Relaxed crystal structures

Tb2MgNi2 (P4/mbm), relaxed in r2SCAN:
{"group": "P4/mbm", "cell": {"a": 7.345, "c": 3.713}, "sites": [["Tb", "4h", 0.1727, 0.6727, 0.5], ["Ni", "4g", 0.3816, 0.8816, 0], ["Mg", "2a", 0, 0, 0]]}

Tb2YNi2 (C2/m), relaxed in r2SCAN:
{"group": "C2/m", "cell": {"a": 13.232, "b": 3.668, "c": 9.605, "beta": 105.1}, "sites": [["Tb", "4i", 0.1311, 0, 0.9978], ["Tb", "4i", 0.4032, 0, 0.3257], ["Y", "4i", 0.1452, 0, 0.3637], ["Ni", "4i", 0.535, 0, 0.1415], ["Ni", "4i", 0.7443, 0, 0.2215]]}

Tb2ErNi2 (C2/m), relaxed in r2SCAN:
{"group": "C2/m", "cell": {"a": 13.292, "b": 3.607, "c": 9.563, "beta": 105.15}, "sites": [["Tb", "4i", 0.1308, 0, 0.9985], ["Tb", "4i", 0.4037, 0, 0.3291], ["Er", "4i", 0.1459, 0, 0.3628], ["Ni", "4i", 0.535, 0, 0.1464], ["Ni", "4i", 0.7439, 0, 0.2262]]}

Tb2ScNi2 (C2/m), relaxed in r2SCAN:
{"group": "C2/m", "cell": {"a": 13.703, "b": 3.541, "c": 9.33, "beta": 111.39}, "sites": [["Tb", "4i", 0.1325, 0, 1.0303], ["Tb", "4i", 0.3996, 0, 0.3204], ["Sc", "4i", 0.1446, 0, 0.3906], ["Ni", "4i", 0.533, 0, 0.1623], ["Ni", "4i", 0.7393, 0, 0.2813]]}

Tb2ErNi2 (C2/m), relaxed in r2SCAN:
{"group": "C2/m", "cell": {"a": 13.682, "b": 3.611, "c": 9.519, "beta": 109.69}, "sites": [["Tb", "4i", 0.1321, 0, 1.0249], ["Tb", "4i", 0.3963, 0, 0.3129], ["Er", "4i", 0.1389, 0, 0.3842], ["Ni", "4i", 0.5306, 0, 0.1518], ["Ni", "4i", 0.7381, 0, 0.2646]]}

TbScH4 (P4/mmm), relaxed in r2SCAN:
{"group": "P4/mmm", "cell": {"a": 3.535, "c": 5.004}, "sites": [["Tb", "1a", 0, 0, 0], ["Sc", "1d", 0.5, 0.5, 0.5], ["H", "4i", 0, 0.5, 0.2718]]}

TbErH4 (P4/mmm), relaxed in r2SCAN:
{"group": "P4/mmm", "cell": {"a": 3.642, "c": 5.177}, "sites": [["Tb", "1a", 0, 0, 0], ["Er", "1d", 0.5, 0.5, 0.5], ["H", "4i", 0, 0.5, 0.2568]]}

Tb2ThNi2 (C2/m), relaxed in r2SCAN:
{"group": "C2/m", "cell": {"a": 13.683, "b": 3.632, "c": 9.886, "beta": 108.21}, "sites": [["Th", "4i", 0.1301, 0, 1.0022], ["Tb", "4i", 0.3994, 0, 0.3307], ["Tb", "4i", 0.1451, 0, 0.3664], ["Ni", "4i", 0.5278, 0, 0.1447], ["Ni", "4i", 0.7424, 0, 0.209]]}

Tb2ThNi2 (C2/m), relaxed in BEEF-vdW:
{"group": "C2/m", "cell": {"a": 13.702, "b": 3.673, "c": 9.854, "beta": 106.76}, "sites": [["Th", "4i", 0.1309, 0, -0.004], ["Tb", "4i", 0.4034, 0, 0.3365], ["Tb", "4i", 0.1467, 0, 0.3677], ["Ni", "4i", 0.5302, 0, 0.1465], ["Ni", "4i", 0.7451, 0, 0.2132]]}

NdTb2Ni2 (C2/m), relaxed in r2SCAN:
{"group": "C2/m", "cell": {"a": 13.839, "b": 3.663, "c": 9.742, "beta": 109.81}, "sites": [["Nd", "4i", 0.1324, 0, 1.0243], ["Tb", "4i", 0.3954, 0, 0.3155], ["Tb", "4i", 0.1381, 0, 0.3842], ["Ni", "4i", 0.5303, 0, 0.1555], ["Ni", "4i", 0.7395, 0, 0.2687]]}

Tb2Ni2Cd (P4/mbm), relaxed in r2SCAN:
{"group": "P4/mbm", "cell": {"a": 7.336, "c": 3.662}, "sites": [["Tb", "4h", 0.1764, 0.6764, 0.5], ["Ni", "4g", 0.3839, 0.8839, 0], ["Cd", "2a", 0, 0, 0]]}

Tb2ThNi2 (C2/m), relaxed in r2SCAN:
{"group": "C2/m", "cell": {"a": 13.375, "b": 3.655, "c": 9.687, "beta": 106.17}, "sites": [["Tb", "4i", 0.1301, 0, 0.9945], ["Tb", "4i", 0.4042, 0, 0.3294], ["Th", "4i", 0.1517, 0, 0.3676], ["Ni", "4i", 0.5358, 0, 0.1449], ["Ni", "4i", 0.7445, 0, 0.2264]]}

Tb2ThNi2 (P4/mbm), relaxed in r2SCAN:
{"group": "P4/mbm", "cell": {"a": 6.899, "c": 4.667}, "sites": [["Tb", "4h", 0.1634, 0.6634, 0.5], ["Ni", "4g", 0.3716, 0.8716, 0], ["Th", "2a", 0, 0, 0]]}

Tb2ThNi2 (C2/m), relaxed in r2SCAN:
{"group": "C2/m", "cell": {"a": 13.201, "b": 3.72, "c": 9.654, "beta": 107.14}, "sites": [["Tb", "4i", 0.1329, 0, 1.0157], ["Th", "4i", 0.3997, 0, 0.3152], ["Tb", "4i", 0.1402, 0, 0.3807], ["Ni", "4i", 0.5309, 0, 0.1445], ["Ni", "4i", 0.745, 0, 0.2469]]}
